Relaxed structures from a DFT study of Mg at the coincidence interface of Cu(111) with bcc Ta(110)

They can include metastable forms and reference structures, such as a clean host or a free molecule. Learned potentials proposed many of the starting structures, and made any amorphous part.

A periodic cell (Cu97MgTa40), relaxed in r2SCAN with the first 24 atoms held:
138
Lattice="7.5846 4.379 0 -2.5282 8.7579 0 0.9129 1.7468 23.9855" pbc="T T T"
Ta 0.338 3.872 20.048
Ta 3.619 4.77 20.002
Ta 6.896 5.652 20.015
Ta 4.634 7.392 20.05
Ta -0.975 8.268 20.037
Ta 0.043 10.903 19.997
Ta 3.338 11.817 20.033
Ta 1.357 6.507 20.109
Ta 2.33 9.189 20.098
Ta 5.619 10.016 20.083
Cu 1.108 2.26 22.237
Cu 2.27 4.449 22.222
Cu 5.094 4.63 22.236
Cu 1.385 11.192 22.22
Cu 3.554 6.615 22.31
Cu 6.22 6.824 22.319
Cu 0.084 9.008 22.298
Cu 5.026 13.202 22.303
Cu 4.904 8.844 22.408
Cu 3.815 10.988 22.425
Cu 6.289 11.154 22.401
Cu 7.389 9.021 22.455
Cu 1.112 6.769 22.619
Cu 2.482 8.844 22.604
Cu 2.815 2.092 0.331
Cu 0.258 2.046 0.411
Cu 6.598 4.24 0.39
Cu 4.072 4.25 0.399
Cu -0.962 8.675 0.371
Cu 2.815 10.817 0.41
Cu 5.36 10.844 0.45
Cu 1.53 4.212 0.497
Cu 2.814 6.384 0.549
Cu 5.32 6.422 0.504
Cu 4.085 8.604 0.508
Cu 1.542 8.652 0.499
Cu -1.022 4.244 0.589
Cu 0.255 6.464 0.595
Cu 1.569 1.35 2.459
Cu 0.28 3.508 2.55
Cu 2.83 3.519 2.488
Cu 5.358 3.526 2.475
Cu 6.62 5.707 2.505
Cu 1.55 10.107 2.495
Cu 4.07 10.092 2.513
Cu 5.356 12.297 2.483
Cu -1.01 5.713 2.595
Cu 1.531 5.692 2.578
Cu 4.079 5.691 2.551
Cu 0.269 7.921 2.557
Cu 2.792 7.888 2.554
Cu 5.314 7.882 2.586
Cu 4.096 2.796 4.547
Cu 0.312 0.61 4.551
Cu 1.563 2.797 4.555
Cu 0.262 4.977 4.625
Cu 2.811 4.969 4.585
Cu 5.361 4.982 4.564
Cu -0.987 7.175 4.622
Cu 1.527 7.158 4.62
Cu 4.054 7.157 4.618
Cu 6.601 7.17 4.596
Cu 2.806 9.349 4.58
Cu 0.29 9.368 4.578
Cu 5.314 9.352 4.63
Cu 4.093 11.549 4.554
Cu 0.3 2.075 6.604
Cu 2.819 2.072 6.604
Cu 6.636 4.247 6.595
Cu 1.536 4.26 6.632
Cu 4.093 4.254 6.604
Cu 5.338 6.45 6.64
Cu 2.831 10.798 6.602
Cu 0.272 6.437 6.718
Cu 2.792 6.412 6.665
Cu -0.967 8.63 6.673
Cu 1.545 8.609 6.657
Cu 4.06 8.61 6.693
Cu 6.584 8.636 6.689
Cu 5.342 10.812 6.685
Cu 2.8 3.569 8.627
Cu 6.634 5.71 8.609
Cu 1.53 10.084 8.635
Cu 2.841 12.239 8.595
Cu 1.53 1.358 8.683
Cu 0.294 3.533 8.69
Cu 4.094 5.727 8.685
Cu 2.815 7.826 8.741
Cu 4.087 10.063 8.75
Cu 5.331 12.261 8.739
Cu -0.967 5.723 8.811
Cu 1.546 5.696 8.799
Cu 0.302 7.909 8.799
Cu 5.356 7.916 8.788
Cu 4.029 2.87 10.575
Cu 5.409 4.913 10.566
Cu 6.742 7.045 10.732
Cu 1.632 2.871 10.772
Mg 2.674 9.24 10.849
Cu 0.144 9.473 10.782
Cu 5.287 13.689 10.792
Cu 0.301 4.852 10.88
Cu 2.975 5.099 10.866
Cu -1.027 7.254 10.877
Cu 3.952 11.493 10.887
Cu 1.411 7.019 10.982
Cu 4.323 7.192 10.967
Cu 5.434 9.442 10.966
Ta 0.944 1.717 13.104
Ta 1.937 4.334 13.14
Ta 5.247 5.233 13.082
Ta 6.244 7.869 13.137
Ta 1.735 11.316 13.093
Ta -0.308 6.085 13.177
Ta 2.957 6.96 13.191
Ta 0.703 8.676 13.187
Ta 5.025 12.223 13.152
Ta 4.024 9.598 13.281
Ta 0.323 3.899 15.437
Ta 3.61 4.763 15.404
Ta 6.892 5.659 15.4
Ta 0.069 10.896 15.4
Ta 3.354 11.79 15.426
Ta 1.337 6.523 15.479
Ta 4.615 7.393 15.463
Ta -0.949 8.275 15.451
Ta 2.345 9.153 15.494
Ta 5.638 10.031 15.492
Ta 0.955 1.71 17.721
Ta 1.967 4.34 17.732
Ta 5.245 5.213 17.713
Ta 1.701 11.343 17.728
Ta -0.308 6.077 17.803
Ta 2.971 6.971 17.788
Ta 6.26 7.834 17.766
Ta 0.699 8.711 17.779
Ta 3.98 9.601 17.805
Ta 4.999 12.223 17.754

A periodic cell (Cu97MgTa40), relaxed in r2SCAN with the first 24 atoms held:
138
Lattice="7.5846 4.379 0 -2.5282 8.7579 0 0.9129 1.7468 23.9855" pbc="T T T"
Ta 0.338 3.872 20.048
Ta 3.619 4.77 20.002
Ta 6.896 5.652 20.015
Ta 4.634 7.392 20.05
Ta -0.975 8.268 20.037
Ta 0.043 10.903 19.997
Ta 3.338 11.817 20.033
Ta 1.357 6.507 20.109
Ta 2.33 9.189 20.098
Ta 5.619 10.016 20.083
Cu 1.108 2.26 22.237
Cu 2.27 4.449 22.222
Cu 5.094 4.63 22.236
Cu 1.385 11.192 22.22
Cu 3.554 6.615 22.31
Cu 6.22 6.824 22.319
Cu 0.084 9.008 22.298
Cu 5.026 13.202 22.303
Cu 4.904 8.844 22.408
Cu 3.815 10.988 22.425
Cu 6.289 11.154 22.401
Cu 7.389 9.021 22.455
Cu 1.112 6.769 22.619
Cu 2.482 8.844 22.604
Cu 2.815 2.083 0.334
Cu 0.258 2.037 0.407
Cu 4.072 4.241 0.396
Cu 6.597 4.229 0.387
Cu -0.964 8.664 0.372
Cu 2.813 10.805 0.412
Cu 1.529 4.202 0.496
Cu 2.811 6.373 0.55
Cu 5.318 6.412 0.501
Cu 1.537 8.643 0.503
Cu 4.082 8.59 0.507
Cu 5.359 10.832 0.452
Cu -1.022 4.235 0.59
Cu 0.253 6.454 0.602
Cu 1.569 1.333 2.458
Cu 0.282 3.491 2.548
Cu 2.835 3.507 2.487
Cu 5.358 3.506 2.473
Cu 4.076 5.675 2.548
Cu 6.62 5.688 2.494
Cu 1.547 10.089 2.505
Cu 4.066 10.064 2.513
Cu 5.354 12.274 2.481
Cu -1.014 5.691 2.604
Cu 1.529 5.675 2.586
Cu 0.263 7.903 2.57
Cu 2.782 7.871 2.554
Cu 5.311 7.862 2.585
Cu 0.312 0.582 4.535
Cu 1.583 2.78 4.542
Cu 5.36 4.956 4.548
Cu 4.09 11.503 4.539
Cu 4.1 2.776 4.556
Cu 0.261 4.945 4.634
Cu 2.814 4.955 4.598
Cu -1 7.143 4.637
Cu 1.516 7.132 4.633
Cu 4.035 7.139 4.608
Cu 6.604 7.142 4.582
Cu 0.284 9.344 4.594
Cu 2.797 9.318 4.594
Cu 5.309 9.313 4.646
Cu 2.845 2.044 6.624
Cu 0.337 2.055 6.561
Cu 1.553 4.235 6.643
Cu 4.105 4.242 6.616
Cu 6.632 4.18 6.55
Cu 5.31 6.431 6.592
Cu 2.828 10.753 6.615
Cu 0.259 6.393 6.718
Cu 2.78 6.406 6.699
Cu -0.989 8.597 6.684
Cu 1.533 8.572 6.682
Cu 4.041 8.574 6.729
Cu 6.589 8.577 6.701
Cu 5.326 10.75 6.708
Cu 2.82 3.54 8.646
Mg 6.638 5.672 8.614
Cu 2.821 12.17 8.6
Cu 0.329 3.527 8.714
Cu 4.056 5.713 8.71
Cu 1.566 9.996 8.683
Cu -0.931 10.083 8.681
Cu -0.965 5.663 8.812
Cu 1.547 5.682 8.813
Cu 0.283 7.846 8.783
Cu 5.343 7.909 8.796
Cu 4.053 10.011 8.827
Cu 5.341 12.172 8.755
Cu 2.803 7.833 8.87
Cu 5.379 4.82 10.625
Cu 1.504 11.513 10.576
Cu 1.631 2.818 10.782
Cu 6.733 7.028 10.802
Cu 0.185 9.399 10.757
Cu 5.318 13.643 10.829
Cu 0.314 4.844 10.901
Cu 2.976 5.038 10.879
Cu -1.023 7.202 10.878
Cu 5.425 9.393 10.944
Cu 3.938 11.411 10.904
Cu 1.448 7.038 10.976
Cu 4.282 7.194 10.955
Cu 2.64 9.226 10.982
Ta 0.949 1.72 13.12
Ta 5.26 5.272 13.107
Ta 1.75 11.341 13.088
Ta 1.928 4.34 13.151
Ta -0.307 6.107 13.185
Ta 2.956 6.961 13.192
Ta 6.25 7.901 13.172
Ta 0.735 8.699 13.162
Ta 3.994 9.594 13.197
Ta 5.011 12.225 13.162
Ta 0.325 3.911 15.447
Ta 3.61 4.772 15.413
Ta 6.897 5.667 15.41
Ta -0.942 8.282 15.443
Ta 0.077 10.902 15.396
Ta 3.352 11.794 15.425
Ta 1.338 6.532 15.482
Ta 4.612 7.404 15.467
Ta 2.349 9.162 15.476
Ta 5.624 10.037 15.478
Ta 0.958 1.711 17.721
Ta 1.967 4.344 17.738
Ta 5.246 5.216 17.722
Ta 1.703 11.345 17.723
Ta -0.309 6.084 17.802
Ta 2.97 6.975 17.787
Ta 6.259 7.839 17.765
Ta 0.7 8.714 17.776
Ta 3.981 9.602 17.796
Ta 4.999 12.223 17.75

A slab (Cu97MgTa40), relaxed in r2SCAN with the first 24 atoms held:
138
Lattice="7.5846 4.379 0 -2.5282 8.7579 0 0 0 34.55" pbc="T T F"
Ta 2.571 2.145 13.294
Ta 0.338 3.872 13.345
Ta 3.619 4.77 13.299
Ta 6.896 5.652 13.312
Ta 4.634 7.392 13.348
Ta -0.975 8.268 13.334
Ta 3.338 11.817 13.331
Ta 1.357 6.507 13.406
Ta 2.33 9.189 13.396
Ta 5.619 10.016 13.38
Cu 1.108 2.26 15.534
Cu 3.913 2.434 15.518
Cu 2.27 4.449 15.52
Cu 5.094 4.63 15.534
Cu 7.554 4.444 15.601
Cu 3.554 6.615 15.607
Cu 6.22 6.824 15.617
Cu 0.084 9.008 15.596
Cu -1.296 6.775 15.698
Cu 4.904 8.844 15.705
Cu 3.815 10.988 15.722
Cu -0.196 4.642 15.753
Cu 1.112 6.769 15.916
Cu 2.482 8.844 15.901
Ta 0.951 1.71 6.493
Ta 4.237 2.574 6.497
Ta 1.959 4.34 6.498
Ta 5.246 5.205 6.494
Ta -0.32 6.085 6.509
Ta 2.973 6.965 6.508
Ta 6.254 7.836 6.502
Ta 0.695 8.708 6.506
Ta 3.989 9.588 6.51
Ta 5 12.215 6.501
Ta 2.593 2.143 8.71
Ta 0.313 3.899 8.724
Ta 3.602 4.773 8.711
Ta 6.891 5.648 8.711
Ta 1.326 6.524 8.743
Ta 4.612 7.401 8.733
Ta -0.944 8.271 8.73
Ta 2.342 9.148 8.742
Ta 5.627 10.025 8.744
Ta 3.355 11.775 8.721
Ta 0.956 1.706 11.029
Ta 4.231 2.578 11.036
Ta 1.962 4.341 11.039
Ta 5.24 5.212 11.033
Ta -0.312 6.075 11.094
Ta 2.966 6.973 11.076
Ta 6.252 7.835 11.063
Ta 0.702 8.704 11.075
Ta 3.982 9.597 11.086
Ta 5.002 12.216 11.053
Cu 3.726 3.844 17.624
Cu -0.077 1.616 17.683
Cu 2.477 1.67 17.659
Cu 1.169 3.799 17.705
Cu 6.256 3.814 17.701
Cu 4.981 6.001 17.691
Cu -1.31 8.219 17.736
Cu 2.442 5.965 17.79
Cu 3.728 8.139 17.84
Cu 6.231 8.173 17.794
Cu 2.458 10.407 17.785
Cu 5.001 10.359 17.797
Cu -0.106 5.995 17.876
Cu 1.171 8.217 17.88
Cu 1.207 0.916 19.777
Cu -0.06 3.081 19.811
Cu 2.473 3.103 19.762
Cu 4.988 3.108 19.792
Cu 3.734 5.273 19.797
Cu 6.262 5.282 19.78
Cu 3.71 9.649 19.846
Cu 1.184 9.681 19.841
Cu 4.985 11.852 19.805
Cu -1.352 5.256 19.879
Cu 1.19 5.26 19.854
Cu 2.445 7.449 19.873
Cu 4.988 7.444 19.852
Cu -0.092 7.468 19.877
Cu 1.206 2.373 21.864
Cu 3.725 2.379 21.872
Cu -0.074 4.545 21.916
Cu 2.463 4.552 21.882
Cu 4.995 4.561 21.864
Cu 7.522 4.562 21.859
Cu -1.349 6.738 21.911
Cu 1.179 6.734 21.921
Cu 3.717 6.733 21.901
Cu 6.258 6.741 21.887
Cu -0.077 8.942 21.892
Cu 2.446 8.931 21.903
Cu 4.973 8.921 21.915
Cu 3.72 11.125 21.878
Cu -0.062 1.635 23.94
Cu 2.461 1.638 23.943
Cu 3.727 3.825 23.941
Cu 6.254 3.823 23.932
Cu 4.988 6.009 23.946
Cu -1.338 8.201 23.948
Cu 2.454 10.392 23.947
Cu 1.196 3.82 23.964
Cu -0.08 6.003 23.983
Cu 2.451 6.003 23.963
Cu 1.185 8.199 23.963
Cu 3.713 8.193 23.96
Cu 6.248 8.196 23.975
Cu 4.979 10.384 23.963
Cu 1.192 0.899 25.998
Cu -0.071 3.102 26.041
Cu 2.456 3.096 26.007
Cu 4.983 3.096 26.001
Cu 3.725 5.286 26.005
Cu 6.253 5.282 25.992
Cu -0.077 7.467 26.019
Cu 2.455 7.472 26.012
Cu 4.984 7.473 26.015
Cu 1.187 9.663 26.011
Cu 3.711 9.663 26.006
Cu 4.977 11.85 26
Cu -1.332 5.275 26.056
Cu 1.181 5.276 26.052
Cu 1.22 2.329 28.042
Cu 2.504 4.55 28.048
Cu 4.993 4.542 28.047
Cu 7.506 4.568 28.046
Cu 6.218 6.708 28.043
Cu 3.725 2.362 28.054
Cu 3.714 6.742 28.06
Cu -1.365 6.789 28.052
Cu 1.211 6.785 28.055
Cu -0.069 8.929 28.059
Cu 2.444 8.95 28.059
Cu 4.928 8.934 28.052
Cu 3.716 11.13 28.05
Mg -0.076 4.555 28.602

A slab (Cu98MgTa40), relaxed in r2SCAN with the first 24 atoms held:
139
Lattice="7.5846 4.379 0 -2.5282 8.7579 0 0 0 34.55" pbc="T T F"
Ta 2.571 2.145 13.294
Ta 0.338 3.872 13.345
Ta 3.619 4.77 13.299
Ta 6.896 5.652 13.312
Ta 4.634 7.392 13.348
Ta -0.975 8.268 13.334
Ta 3.338 11.817 13.331
Ta 1.357 6.507 13.406
Ta 2.33 9.189 13.396
Ta 5.619 10.016 13.38
Cu 1.108 2.26 15.534
Cu 3.913 2.434 15.518
Cu 2.27 4.449 15.52
Cu 5.094 4.63 15.534
Cu 7.554 4.444 15.601
Cu 3.554 6.615 15.607
Cu 6.22 6.824 15.617
Cu 0.084 9.008 15.596
Cu -1.296 6.775 15.698
Cu 4.904 8.844 15.705
Cu 3.815 10.988 15.722
Cu -0.196 4.642 15.753
Cu 1.112 6.769 15.916
Cu 2.482 8.844 15.901
Mg 6.889 5.65 4.192
Ta 1.003 1.728 6.502
Ta 4.231 2.571 6.466
Ta 1.965 4.346 6.467
Ta 5.193 5.191 6.503
Ta -0.324 6.084 6.491
Ta 2.967 6.967 6.486
Ta 6.267 7.813 6.466
Ta 0.7 8.708 6.484
Ta 3.993 9.591 6.492
Ta 4.986 12.243 6.465
Ta 2.61 2.147 8.735
Ta 0.313 3.902 8.719
Ta 3.585 4.771 8.736
Ta 6.89 5.65 8.71
Ta 1.321 6.526 8.735
Ta 4.611 7.404 8.727
Ta -0.943 8.272 8.724
Ta 2.347 9.15 8.733
Ta 5.627 10.027 8.729
Ta 3.355 11.775 8.716
Ta 0.955 1.705 11.031
Ta 4.234 2.578 11.037
Ta 1.959 4.343 11.04
Ta 5.241 5.214 11.034
Ta -0.314 6.077 11.085
Ta 2.965 6.974 11.075
Ta 6.252 7.834 11.063
Ta 0.703 8.704 11.074
Ta 3.984 9.597 11.077
Ta 5.002 12.219 11.054
Cu 3.726 3.844 17.624
Cu -0.076 1.615 17.683
Cu 2.477 1.67 17.659
Cu 1.169 3.799 17.703
Cu 6.256 3.813 17.702
Cu 4.982 6.001 17.691
Cu -1.309 8.219 17.735
Cu 2.443 5.965 17.789
Cu 3.729 8.139 17.84
Cu 6.232 8.173 17.793
Cu 2.458 10.407 17.786
Cu 5.001 10.359 17.796
Cu -0.106 5.995 17.875
Cu 1.172 8.217 17.881
Cu 1.207 0.914 19.777
Cu -0.06 3.08 19.808
Cu 2.473 3.102 19.762
Cu 4.988 3.108 19.793
Cu 1.192 5.259 19.85
Cu 3.736 5.273 19.796
Cu 6.263 5.281 19.781
Cu 3.709 9.65 19.846
Cu 1.183 9.68 19.843
Cu 4.984 11.851 19.805
Cu -1.353 5.256 19.876
Cu 2.447 7.449 19.873
Cu 4.989 7.444 19.851
Cu -0.092 7.467 19.876
Cu 1.207 2.369 21.861
Cu 3.725 2.378 21.874
Cu -0.073 4.544 21.906
Cu 2.466 4.552 21.878
Cu 4.996 4.56 21.868
Cu 7.522 4.559 21.862
Cu -1.35 6.739 21.907
Cu 1.183 6.734 21.917
Cu 3.72 6.733 21.902
Cu 6.259 6.739 21.885
Cu -0.077 8.939 21.895
Cu 2.447 8.931 21.906
Cu 4.972 8.922 21.912
Cu 3.718 11.126 21.88
Cu -0.062 1.63 23.939
Cu 2.461 1.635 23.946
Cu 1.198 3.817 23.949
Cu 3.728 3.823 23.945
Cu 6.255 3.822 23.94
Cu -0.079 6.003 23.968
Cu 2.455 6.003 23.96
Cu 4.99 6.006 23.952
Cu -1.337 8.199 23.954
Cu 1.186 8.196 23.965
Cu 3.713 8.192 23.966
Cu 6.246 8.193 23.962
Cu 2.455 10.39 23.952
Cu 4.977 10.384 23.962
Cu 1.194 0.904 26.007
Cu -0.071 3.091 26.009
Cu 2.46 3.094 26.008
Cu 4.987 3.094 26.006
Cu -1.342 5.278 26.021
Cu 1.189 5.279 26.016
Cu 3.721 5.282 26.012
Cu 6.253 5.282 26.005
Cu -0.077 7.47 26.02
Cu 2.451 7.468 26.02
Cu 4.981 7.468 26.018
Cu 1.191 9.661 26.014
Cu 3.715 9.659 26.017
Cu 4.982 11.85 26.011
Cu 1.193 2.366 28.049
Cu 4.985 4.555 28.049
Cu 7.513 4.556 28.05
Cu 3.72 2.366 28.051
Cu -0.075 4.553 28.057
Cu 2.455 4.554 28.053
Cu -1.34 6.744 28.06
Cu 1.188 6.743 28.062
Cu 3.718 6.743 28.059
Cu 6.248 6.744 28.052
Cu -0.074 8.934 28.056
Cu 2.452 8.933 28.06
Cu 4.98 8.932 28.06
Cu 3.718 11.124 28.054

A slab (Cu97MgTa40), relaxed in r2SCAN with the first 24 atoms held:
138
Lattice="7.5846 4.379 0 -2.5282 8.7579 0 0 0 34.55" pbc="T T F"
Ta 2.571 2.145 13.294
Ta 0.338 3.872 13.345
Ta 3.619 4.77 13.299
Ta 6.896 5.652 13.312
Ta 4.634 7.392 13.348
Ta -0.975 8.268 13.334
Ta 3.338 11.817 13.331
Ta 1.357 6.507 13.406
Ta 2.33 9.189 13.396
Ta 5.619 10.016 13.38
Cu 1.108 2.26 15.534
Cu 3.913 2.434 15.518
Cu 2.27 4.449 15.52
Cu 5.094 4.63 15.534
Cu 7.554 4.444 15.601
Cu 3.554 6.615 15.607
Cu 6.22 6.824 15.617
Cu 0.084 9.008 15.596
Cu -1.296 6.775 15.698
Cu 4.904 8.844 15.705
Cu 3.815 10.988 15.722
Cu -0.196 4.642 15.753
Cu 1.112 6.769 15.916
Cu 2.482 8.844 15.901
Ta 0.951 1.71 6.495
Ta 4.236 2.574 6.499
Ta 1.959 4.34 6.5
Ta 5.246 5.205 6.496
Ta -0.32 6.085 6.51
Ta 2.972 6.965 6.51
Ta 6.254 7.837 6.503
Ta 0.694 8.707 6.508
Ta 3.988 9.588 6.512
Ta 5 12.215 6.502
Ta 2.593 2.143 8.711
Ta 0.313 3.899 8.725
Ta 3.602 4.773 8.713
Ta 6.891 5.648 8.712
Ta 1.326 6.524 8.744
Ta 4.612 7.401 8.734
Ta -0.944 8.271 8.732
Ta 2.341 9.148 8.743
Ta 5.627 10.025 8.745
Ta 3.355 11.775 8.722
Ta 0.956 1.706 11.03
Ta 4.231 2.578 11.037
Ta 1.962 4.341 11.04
Ta 5.24 5.212 11.033
Ta -0.312 6.075 11.094
Ta 2.966 6.973 11.077
Ta 6.252 7.835 11.064
Ta 0.701 8.704 11.075
Ta 3.982 9.597 11.086
Ta 5.002 12.216 11.054
Cu 3.726 3.843 17.623
Cu -0.077 1.615 17.685
Cu 2.476 1.669 17.66
Cu 1.168 3.799 17.704
Cu 6.256 3.814 17.703
Cu 4.982 6 17.692
Cu -1.31 8.219 17.737
Cu 2.442 5.965 17.79
Cu 3.728 8.139 17.84
Cu 6.231 8.173 17.794
Cu 2.457 10.407 17.786
Cu 5.001 10.359 17.796
Cu -0.106 5.995 17.876
Cu 1.172 8.217 17.879
Cu 1.205 0.914 19.782
Cu -0.063 3.08 19.812
Cu 2.469 3.102 19.759
Cu 4.987 3.106 19.794
Cu 3.735 5.268 19.795
Cu 6.261 5.28 19.786
Cu 3.71 9.65 19.845
Cu 1.183 9.679 19.843
Cu 4.984 11.852 19.807
Cu -1.354 5.257 19.877
Cu 1.189 5.26 19.854
Cu 2.447 7.448 19.872
Cu 4.989 7.443 19.851
Cu -0.089 7.47 19.875
Cu 1.2 2.369 21.865
Cu 3.716 2.38 21.865
Cu -0.079 4.546 21.913
Cu 2.46 4.55 21.878
Cu 4.995 4.554 21.874
Cu 7.519 4.557 21.871
Cu -1.343 6.745 21.901
Cu 1.184 6.737 21.922
Cu 3.72 6.722 21.894
Cu 6.254 6.739 21.893
Cu -0.075 8.941 21.9
Cu 2.447 8.93 21.904
Cu 4.971 8.921 21.911
Cu 3.718 11.125 21.88
Cu -0.07 1.629 23.948
Cu 2.451 1.639 23.948
Cu 3.717 3.824 23.947
Cu 3.713 8.167 23.948
Cu 2.433 10.403 23.934
Cu 4.998 10.396 23.947
Cu 1.189 3.816 23.954
Cu 6.253 3.809 23.958
Cu -0.072 6.008 23.973
Cu 2.453 5.996 23.962
Cu 4.989 5.994 23.957
Cu -1.331 8.204 23.96
Cu 1.195 8.204 23.981
Cu 6.236 8.197 23.98
Cu 1.184 0.915 26.019
Cu -0.065 3.079 26.024
Cu 2.457 3.097 26.017
Cu 4.962 3.133 26.026
Cu -1.296 5.267 26.043
Cu 1.195 5.259 26.026
Cu 3.714 5.29 26.021
Cu 6.256 5.273 26.02
Cu 2.419 7.43 26.039
Cu 5.008 7.43 26.038
Cu -0.083 7.463 26.033
Cu 1.138 9.657 26.032
Cu 5 11.883 26.034
Mg 3.71 9.656 26.088
Cu 1.203 2.362 28.069
Cu 3.733 2.355 28.061
Cu -0.061 4.54 28.083
Cu 2.463 4.551 28.068
Cu 4.98 4.57 28.07
Cu 7.512 4.562 28.078
Cu -1.36 6.727 28.074
Cu 1.172 6.726 28.081
Cu 6.26 6.736 28.079
Cu 3.714 6.759 28.068
Cu -0.091 8.92 28.076
Cu 2.42 8.914 28.177
Cu 5.003 8.914 28.178
Cu 3.713 11.151 28.174
